Relaxed structures from a DFT study of one Rh atom on free-standing monolayer 1H-MoTe2 with one Te vacancy in the upper face

They can include metastable forms and reference structures, such as a clean host or a free molecule. Learned potentials proposed many of the starting structures, and made any amorphous part.

A slab (Mo21RhTe41, net moment 3 μB), relaxed in r2SCAN+rVV10:
63
Lattice="15.928 3.0653 0 -10.6187 12.2614 0 0 0 18" pbc="T T F"
Te -1.785 3.194 7.09
Te 7.175 12.184 7.091
Te -3.529 6.185 7.245
Te 8.876 9.165 7.245
Te 5.249 15.293 7.181
Te 1.739 2.999 7.282
Te 5.279 3.045 7.329
Te 8.843 3.07 7.317
Te 12.373 3.074 7.256
Te 3.523 6.098 7.297
Te 7.065 6.102 7.288
Te 10.622 6.126 7.284
Te 0.014 6.157 7.29
Te -5.286 9.222 7.283
Te -1.747 9.24 7.29
Te 1.78 9.209 7.303
Te 5.302 9.175 7.292
Te 3.533 12.249 7.252
Te -7.151 12.276 7.281
Te -3.553 12.287 7.311
Te 0.021 12.294 7.343
Mo 14.123 4.298 8.924
Mo 5.464 13.148 8.923
Mo 1.622 0.936 9.048
Mo -3.503 4.129 9.024
Mo -0.048 4.055 9.031
Mo -7.137 10.201 9.029
Mo 7.121 10.227 9.023
Mo 3.479 4.056 9.097
Mo 7.069 4.081 9.108
Mo 10.646 4.091 9.088
Mo -5.305 7.15 9.051
Mo 5.303 7.121 9.084
Mo 8.842 7.149 9.067
Mo -1.776 7.186 9.068
Mo 1.789 7.165 9.093
Mo -3.521 10.244 9.091
Mo 0.019 10.231 9.11
Mo 3.556 10.245 9.083
Mo -5.363 13.25 9.103
Mo -1.781 13.301 9.121
Mo 1.815 13.315 9.134
Rh 4.571 14.903 10.258
Te -0.007 6.112 10.839
Te 10.649 6.168 10.841
Te -5.336 9.21 10.833
Te 5.346 9.197 10.839
Te 8.856 9.2 10.85
Te 1.659 2.956 10.853
Te 5.264 3.042 10.888
Te -1.768 3.096 10.86
Te 8.863 3.088 10.901
Te 12.474 3.131 10.908
Te -3.538 6.147 10.852
Te 3.524 6.104 10.891
Te 7.081 6.131 10.887
Te -1.764 9.206 10.893
Te 1.801 9.212 10.893
Te -7.231 12.221 10.856
Te 7.098 12.248 10.856
Te -3.573 12.267 10.904
Te 0.013 12.282 10.905
Te 3.634 12.306 10.91

A slab (Mo21RhTe41, net moment 3 μB), relaxed in r2SCAN+rVV10:
63
Lattice="15.928 3.0653 0 -10.6187 12.2614 0 0 0 18" pbc="T T F"
Rh 14.089 4.132 6.527
Te -10.457 12.162 7.438
Te 12.251 2.967 7.706
Te -1.755 3.242 7.703
Te 1.804 3.048 7.777
Te 10.609 6.139 7.836
Te 0.025 6.177 7.831
Te -5.323 9.205 7.844
Te -0.028 12.22 7.83
Te 3.567 12.236 7.77
Te 7.033 12.243 7.84
Te -7.088 12.306 7.835
Te 5.324 3.073 7.865
Te 8.827 3.072 7.865
Te 3.549 6.123 7.879
Te 7.081 6.131 7.895
Te -3.564 6.155 7.857
Te -1.785 9.195 7.861
Te 1.778 9.201 7.864
Te 5.309 9.174 7.869
Te 8.838 9.2 7.876
Te -3.55 12.265 7.863
Mo 14.379 3.971 9.383
Mo 1.563 0.983 9.498
Mo 5.228 13.472 9.498
Mo 3.531 4.049 9.646
Mo 0.05 4.069 9.561
Mo 10.64 4.105 9.622
Mo -1.77 7.142 9.642
Mo 12.382 7.133 9.618
Mo -7.121 10.244 9.6
Mo 3.56 10.243 9.641
Mo 1.816 13.246 9.561
Mo -1.762 13.283 9.648
Mo 5.293 1.04 9.652
Mo 7.079 4.081 9.683
Mo 5.304 7.149 9.684
Mo -5.324 7.174 9.663
Mo 1.777 7.158 9.661
Mo 8.867 7.157 9.67
Mo -3.562 10.22 9.655
Mo -0.004 10.214 9.653
Mo 7.052 10.218 9.658
Te -1.678 2.887 11.266
Te 12.604 3.079 11.26
Te 1.697 2.946 11.378
Te 8.901 3.063 11.447
Te -3.535 6.104 11.433
Te -0.001 6.079 11.417
Te 10.658 6.115 11.445
Te -5.366 9.232 11.436
Te -1.78 9.189 11.443
Te 1.783 9.217 11.446
Te -7.248 12.289 11.358
Te -3.554 12.267 11.444
Te 0.048 12.285 11.416
Te 3.6 12.376 11.384
Te 6.965 12.395 11.354
Te 5.293 3.054 11.47
Te 3.52 6.095 11.458
Te 7.092 6.133 11.473
Te 5.296 9.214 11.469
Te 8.836 9.223 11.462

A slab (Mo21RhTe41, net moment 3 μB), relaxed in r2SCAN+rVV10:
63
Lattice="15.928 3.0653 0 -10.6187 12.2614 0 0 0 18" pbc="T T F"
Rh 0 2.319 6.343
Te 0 0.06 7.716
Te -1.805 2.989 7.996
Te 1.801 2.977 8.003
Te 12.41 3.095 8.004
Te -3.551 6.12 8.041
Te 0 6.091 8.023
Te 3.542 6.116 8.049
Te -5.314 9.193 8.025
Te -1.77 9.182 8.041
Te 1.776 9.186 8.04
Te 5.305 9.187 8.045
Te -7.096 12.285 7.998
Te -3.544 12.265 8.047
Te 0.001 12.26 8.025
Te 3.578 12.276 8.003
Te 7.035 12.28 8.009
Te 5.332 3.07 8.056
Te 8.863 3.073 8.057
Te 7.073 6.129 8.072
Te 10.593 6.141 8.059
Te 8.831 9.201 8.055
Mo 1.626 0.88 9.728
Mo 14.309 3.962 9.728
Mo 5.304 13.505 9.71
Mo 5.283 1.024 9.831
Mo -0.003 4.015 9.793
Mo 3.555 4.067 9.843
Mo 10.65 4.095 9.838
Mo -1.769 7.125 9.828
Mo 1.765 7.129 9.833
Mo 12.37 7.141 9.841
Mo -5.319 7.159 9.838
Mo -7.113 10.244 9.784
Mo -3.551 10.214 9.83
Mo 0.007 10.217 9.826
Mo 3.554 10.237 9.822
Mo 7.05 10.245 9.831
Mo -1.759 13.283 9.839
Mo 1.804 13.306 9.781
Mo 7.093 4.079 9.864
Mo 5.293 7.151 9.857
Mo 8.834 7.164 9.863
Te -1.724 2.929 11.564
Te 1.719 2.916 11.558
Te 8.89 3.057 11.643
Te 12.519 3.061 11.582
Te -3.54 6.118 11.63
Te -0.003 6.059 11.602
Te 3.518 6.103 11.644
Te 10.622 6.13 11.65
Te -5.352 9.22 11.609
Te -1.769 9.183 11.615
Te 1.78 9.2 11.617
Te 5.297 9.22 11.639
Te 8.826 9.236 11.64
Te -7.198 12.253 11.588
Te -3.553 12.258 11.623
Te 0.045 12.274 11.606
Te 3.619 12.383 11.558
Te 6.986 12.396 11.558
Te 5.307 3.047 11.65
Te 7.068 6.131 11.657

A slab (Mo21RhTe41, net moment 3 μB), relaxed in r2SCAN+rVV10:
63
Lattice="15.928 3.0653 0 -10.6187 12.2614 0 0 0 18" pbc="T T F"
Te -10.402 12.204 7.036
Te -6.887 12.209 7.034
Te 7.224 12.187 7.064
Te -3.513 6.141 7.244
Te 10.556 6.155 7.247
Te 0.015 6.255 7.182
Te -5.224 9.174 7.209
Te -0.104 12.231 7.177
Te -3.515 12.28 7.242
Te 1.756 3.099 7.253
Te 5.269 3.087 7.25
Te 8.787 3.078 7.303
Te 12.255 3.093 7.252
Te 3.511 6.173 7.305
Te 7.02 6.151 7.301
Te -1.743 9.206 7.286
Te 8.86 9.185 7.284
Te 1.795 9.28 7.292
Te 5.29 9.261 7.279
Te 3.54 12.419 7.336
Te -1.81 3.055 7.421
Mo 2.036 0.807 8.845
Mo -7.037 10.229 8.949
Mo 5.688 13.292 8.899
Mo -0.003 4.348 9.038
Mo -5.267 7.18 9.043
Mo -3.535 10.248 9.04
Mo 7.087 10.293 9.038
Mo -5.327 13.262 9.017
Mo 3.589 14.848 9.015
Rh -0.453 1.588 9.07
Mo 3.511 4.08 9.052
Mo 6.998 4.082 9.08
Mo 10.525 4.179 9.081
Mo -1.735 7.143 9.065
Mo 8.82 7.148 9.079
Mo 1.719 7.222 9.079
Mo 5.277 7.224 9.088
Mo 12.245 7.211 9.068
Mo 0.007 10.284 9.076
Mo 3.558 10.321 9.075
Mo -1.778 13.254 9.074
Mo 1.454 13.267 9.055
Te 1.641 2.855 10.681
Te -1.792 3.063 10.743
Te 3.649 12.563 10.717
Te -5.299 9.219 10.813
Te -1.774 9.211 10.836
Te 8.849 9.236 10.826
Te -7.07 12.195 10.828
Te -3.575 12.272 10.849
Te 5.234 3.036 10.86
Te 8.791 3.071 10.857
Te 12.319 3.122 10.866
Te 3.491 6.135 10.852
Te 7.025 6.148 10.87
Te -3.534 6.157 10.873
Te 0.009 6.22 10.941
Te 10.561 6.166 10.909
Te 1.797 9.29 10.869
Te 5.316 9.295 10.864
Te 7.181 12.344 10.864
Te -0.087 12.245 10.966

A slab (Mo21RhTe41, net moment 3 μB), relaxed in r2SCAN+rVV10:
63
Lattice="15.928 3.0653 0 -10.6187 12.2614 0 0 0 18" pbc="T T F"
Te 12.267 3.007 7.092
Te -6.964 12.195 7.09
Te -0.005 0.055 7.182
Te 8.803 3.044 7.247
Te -3.503 12.211 7.246
Te -1.783 3.064 7.252
Te 1.779 3.061 7.256
Te 5.298 3.052 7.285
Te -3.538 6.101 7.303
Te 0.012 6.081 7.345
Te 3.542 6.119 7.318
Te 7.056 6.143 7.289
Te 10.599 6.134 7.293
Te -1.748 9.14 7.291
Te -5.298 9.156 7.292
Te 1.793 9.18 7.312
Te 5.302 9.218 7.33
Te 8.823 9.213 7.297
Te 0.006 12.214 7.284
Te 3.583 12.302 7.282
Te 7.032 12.308 7.282
Mo 1.967 0.934 8.923
Mo 13.956 4.008 8.922
Mo 10.6 4.032 9.024
Mo -7.088 10.261 9.032
Mo -5.297 13.216 9.025
Mo 1.779 13.328 9.03
Mo 5.304 13.44 9.048
Mo -0.001 4.016 9.136
Mo 3.523 4.047 9.088
Mo 7.074 4.082 9.068
Mo -5.313 7.115 9.094
Mo -1.774 7.115 9.112
Mo 1.786 7.139 9.122
Mo 12.399 7.111 9.084
Mo 5.304 7.151 9.11
Mo 8.819 7.16 9.085
Mo -3.513 10.192 9.069
Mo 0.009 10.174 9.093
Mo 3.532 10.267 9.104
Mo 7.077 10.272 9.098
Mo -1.78 13.267 9.053
Rh -0.002 0.841 10.255
Te 5.319 3.006 10.842
Te 10.596 6.084 10.84
Te -5.328 9.197 10.84
Te 0.02 12.263 10.834
Te -1.785 2.947 10.91
Te 1.777 2.944 10.908
Te 8.843 3.043 10.851
Te 12.362 3.041 10.857
Te -3.547 6.082 10.895
Te 0.006 6.094 10.906
Te 3.547 6.093 10.903
Te 7.074 6.115 10.888
Te -1.769 9.172 10.894
Te 1.786 9.208 10.905
Te 5.307 9.234 10.889
Te 8.828 9.209 10.893
Te -7.059 12.23 10.861
Te -3.532 12.238 10.853
Te 3.576 12.4 10.857
Te 7.034 12.398 10.853

A slab (Mo21RhTe41, net moment 3 μB), relaxed in r2SCAN+rVV10:
63
Lattice="15.928 3.0653 0 -10.6187 12.2614 0 0 0 18" pbc="T T F"
Te -1.752 3.527 6.842
Te 1.793 3.116 7.245
Te 7.234 12.194 7.217
Te -10.537 12.251 7.242
Te 10.598 6.083 7.316
Te -3.547 6.236 7.316
Te 3.571 6.201 7.339
Te 0.074 6.322 7.254
Te -5.261 9.226 7.349
Te 8.87 9.189 7.347
Te -1.747 9.281 7.34
Te -7.019 12.241 7.273
Te 5.302 3.08 7.362
Te 8.828 3.056 7.409
Te 7.087 6.142 7.398
Te 1.814 9.313 7.392
Te 5.317 9.256 7.398
Te -3.547 12.299 7.393
Te -0.067 12.28 7.351
Te 12.381 3.15 7.482
Te 3.526 12.379 7.536
Rh 14.328 4.696 8.543
Mo -0.08 4.201 8.932
Mo 1.812 0.983 8.975
Mo -3.438 4.047 8.971
Mo 3.52 4.146 9.105
Mo -5.313 7.178 9.137
Mo -1.716 7.218 9.086
Mo 1.806 7.226 9.139
Mo -7.065 10.212 9.126
Mo 5.621 13.155 9.106
Mo 5.25 1.021 9.156
Mo 7.061 4.078 9.182
Mo 10.555 4.111 9.22
Mo 5.319 7.196 9.172
Mo 8.91 7.172 9.15
Mo -3.518 10.242 9.165
Mo 7.13 10.238 9.16
Mo -0.005 10.267 9.189
Mo 3.571 10.27 9.222
Mo -1.786 13.279 9.222
Mo 1.501 13.224 9.296
Mo 3.677 14.665 9.397
Te -1.701 2.949 10.706
Te 1.656 3.038 10.761
Te -3.476 6.082 10.822
Te 5.228 3.081 10.938
Te 0.015 6.128 10.86
Te 3.533 6.15 10.944
Te 7.108 6.155 10.945
Te 10.725 6.169 10.91
Te -5.289 9.207 10.939
Te -7.213 12.26 10.918
Te 8.792 3.07 11.013
Te -1.771 9.179 10.954
Te 1.787 9.235 10.981
Te 5.356 9.23 10.98
Te 8.893 9.199 10.96
Te -3.618 12.274 10.974
Te 7.187 12.265 11.037
Te 3.656 12.393 11.007
Te -0.131 12.189 11.112
Te 12.268 2.99 11.158

A slab (Mo21RhTe41, net moment 3 μB), relaxed in r2SCAN+rVV10:
63
Lattice="15.928 3.0653 0 -10.6187 12.2614 0 0 0 18" pbc="T T F"
Te -10.536 12.22 7.025
Te 1.757 3.114 7.23
Te -6.987 12.231 7.202
Te 7.167 12.197 7.206
Te 3.513 12.258 7.229
Te 12.294 3.019 7.332
Te 5.304 3.07 7.296
Te 8.778 3.052 7.272
Te -1.769 3.186 7.331
Te 3.544 6.137 7.319
Te 7.085 6.129 7.327
Te -3.537 6.202 7.263
Te 0.005 6.202 7.283
Te -5.269 9.184 7.283
Te -1.752 9.209 7.306
Te 1.795 9.221 7.313
Te 5.335 9.187 7.301
Te 8.888 9.165 7.305
Te -3.516 12.257 7.295
Te -0.042 12.256 7.28
Te 10.645 6.119 7.409
Mo 1.78 0.981 8.929
Mo 5.365 13.302 8.93
Mo -7.059 10.216 9.033
Mo 10.47 3.968 9.135
Mo 3.518 4.052 9.08
Mo 7.063 4.076 9.118
Mo 0.064 4.178 9.079
Mo -3.504 4.286 9.136
Rh 13.288 4.6 9.129
Mo -5.287 7.163 9.108
Mo -1.779 7.17 9.109
Mo 1.767 7.18 9.103
Mo 5.312 7.15 9.113
Mo 8.835 7.163 9.131
Mo -3.529 10.222 9.095
Mo 0.005 10.247 9.099
Mo 7.119 10.21 9.074
Mo 3.591 10.265 9.079
Mo 1.742 13.196 9.079
Mo -5.3 13.279 9.067
Mo -1.782 13.3 9.11
Mo 15.398 3.374 9.523
Te 1.713 2.958 10.832
Te -7.16 12.257 10.815
Te 7.06 12.335 10.817
Te 3.623 12.372 10.835
Te 5.268 3.04 10.888
Te 12.324 2.975 10.928
Te -1.714 3.183 10.928
Te 3.527 6.105 10.886
Te 7.069 6.128 10.921
Te 10.65 6.12 10.864
Te 0.016 6.182 10.91
Te -5.326 9.227 10.877
Te -1.757 9.22 10.897
Te 1.815 9.245 10.879
Te 5.336 9.224 10.884
Te 8.857 9.216 10.911
Te -3.563 12.259 10.891
Te -0.021 12.254 10.914
Te 8.762 3.033 10.975
Te -3.542 6.232 10.971
